Relaxed structures from a DFT study of the aqueous cleavage of the Si-F bond of Si(OSiH3)2(OH)-F (a cluster model of fluorinated SiO2) by water; 3 further explicit waters

They can include metastable forms and fragments. Learned potentials proposed many of the starting structures.

The reactants' complex (1 F, 15 H, 7 O and 3 Si atoms, singlet), relaxed in B3LYP-D4 in a continuum of water:
26
pbc="F F F"
O 0.055 1.538 1.244
Si -1.299 1.184 0.44
O -1.029 0.962 -1.132
Si -1.175 0.079 -2.519
O -2.052 -0.059 1.121
Si -2.293 -1.627 1.571
F -2.308 2.432 0.563
O 1.349 -0.647 2.386
O 2.112 2.429 -0.055
O 1.487 -1.798 -0.101
O 2.669 0.222 -1.512
H 0.605 -2.097 -0.368
H -1.387 -1.346 -2.175
H -2.326 0.59 -3.298
H 0.074 0.238 -3.296
H -3.741 -1.914 1.479
H -1.536 -2.522 0.664
H -1.825 -1.805 2.964
H 0.861 0.166 2.129
H 0.819 -1.055 3.088
H 2.334 1.659 -0.647
H 0.843 1.937 0.744
H 2.291 0.251 -2.404
H 1.379 -1.458 0.821
H 2.198 -0.521 -1.054
H 1.894 3.161 -0.653

The products' complex (1 F, 15 H, 7 O and 3 Si atoms, singlet), relaxed in B3LYP-D4 in a continuum of water:
26
pbc="F F F"
O -1.644 -0.762 -1.017
Si -0.056 -0.844 -0.664
O 0.544 -2.099 -1.498
Si 1.315 -3.555 -1.449
O 0.181 -1.104 0.917
Si 0.964 -1.13 2.36
F -2.632 1.672 -0.354
O -0.778 2.383 -2.288
O 0.712 0.543 -1.071
O 1.06 2.191 1.115
O -1.505 2.152 1.66
H -2.114 0.068 -0.777
H 1.813 -3.813 -0.076
H 0.364 -4.619 -1.846
H 2.45 -3.52 -2.399
H 0.918 -2.51 2.897
H 2.375 -0.712 2.186
H 0.279 -0.211 3.299
H -1.092 2.171 -3.181
H -1.559 2.265 -1.707
H 0.212 1.205 -1.63
H -2.112 1.892 0.598
H 1.078 1.647 0.293
H 1.377 3.069 0.852
H -1.64 1.431 2.298
H -0.51 2.19 1.481

An intermediate (1 F, 15 H, 7 O and 3 Si atoms, singlet), relaxed in B3LYP-D4 in a continuum of water:
26
pbc="F F F"
O 0.373 1.475 -0.022
Si -0.22 0.03 -0.627
O -1.599 -0.615 0.013
Si -3.208 -0.525 -0.333
O 0.697 -0.826 -1.702
Si 0.798 -0.92 -3.344
F -1.077 0.841 -1.877
O 3.315 -0.478 0.734
O -0.121 2.206 2.602
O -0.124 -0.446 3.171
O 0.704 -0.852 0.727
H 0.116 2.245 -0.552
H -3.495 -1.068 -1.683
H -3.698 0.872 -0.25
H -3.912 -1.347 0.68
H -0.482 -1.382 -3.932
H 1.859 -1.908 -3.654
H 1.168 0.389 -3.935
H 3.529 0.393 0.362
H 3.771 -1.11 0.156
H 0.115 2.012 1.664
H 0.643 2.677 2.966
H -1.032 -0.754 3.318
H -0.185 0.543 3.114
H 1.699 -0.72 0.733
H 0.365 -0.734 1.673

An intermediate (1 F, 15 H, 7 O and 3 Si atoms, singlet), relaxed in B3LYP-D4 in a continuum of water:
26
pbc="F F F"
O 1.797 -0.184 -0.138
Si 0.387 0.544 -0.705
O -0.264 0.077 -2.169
Si -0.123 0.544 -3.739
O -0.586 -0.684 0.115
Si -1.634 -1.744 -0.601
F 1.349 1.759 -1.509
O -0.36 1.753 0.201
O -0.796 1.698 2.881
O -0.321 -0.803 2.632
O 2.22 -1.025 2.415
H 2.159 -0.779 1.455
H -1.034 -0.321 -4.528
H 1.263 0.362 -4.238
H -0.528 1.959 -3.922
H -2.765 -1.062 -1.275
H -2.186 -2.561 0.511
H -0.96 -2.658 -1.554
H 2.597 0.277 -0.433
H -0.029 2.637 -0.02
H -0.708 1.807 1.899
H -0.526 0.168 2.892
H -1.718 1.913 3.089
H -0.476 -0.803 1.605
H 0.694 -0.934 2.705
H 2.547 -1.938 2.434
